Relaxed surfaces of SrOsAl4 (Pmma)

Miller indices refer to the conventional cell with roughly a = 7.9 Å, b = 4.1 Å, c = 7.3 Å. A slab's termination, or an adsorbate's site, needn't be the most stable one. Unless it was free, the lattice is the bulk crystal's, which may come from another functional.

A (001) slab (16 Al, 4 Os and 4 Sr atoms), relaxed in r2SCAN:
24
Lattice="4.1514 0 0 0 7.9042 0 0 0 28.5209" pbc="T T F"
Sr 0 1.976 7.814
Al 2.076 4.575 8.566
Al 2.076 7.281 8.566
Os 0 5.928 9.175
Al 2.076 1.976 10.265
Al 0 4.013 10.602
Al 0 7.844 10.602
Al 2.076 5.928 10.947
Os 0 1.976 11.824
Al 2.076 0.566 12.622
Al 2.076 3.386 12.622
Sr 0 5.928 13.485
Sr 0 1.976 15.036
Al 2.076 4.518 15.898
Al 2.076 7.338 15.898
Os 0 5.928 16.697
Al 2.076 1.976 17.574
Al 0 0.06 17.919
Al 0 3.892 17.919
Al 2.076 5.928 18.255
Os 0 1.976 19.346
Al 2.076 0.623 19.955
Al 2.076 3.329 19.955
Sr 0 5.928 20.707
